Relaxed structures: bilayer AgCN2H3

The layers stand free in vacuum.

One layer alone (2 Ag, 2 C, 6 H and 4 N atoms), relaxed in r2SCAN+rVV10:
14
Lattice="3.755 0 0 0 5.0014 0 0 0 29.16" pbc="T T F"
H 2.509 2.915 15.613
H 0.16 3.751 15.635
H 2.509 4.588 15.613
N 1.098 1.25 15.789
N 2.962 3.751 15.977
C 0.989 1.25 16.949
Ag 2.899 3.751 18.12
Ag 0.856 1.25 18.966
C 2.767 3.751 20.137
N 0.792 1.25 21.109
N 2.655 3.751 21.296
H 1.247 0.414 21.472
H 3.595 1.25 21.452
H 1.247 2.087 21.472
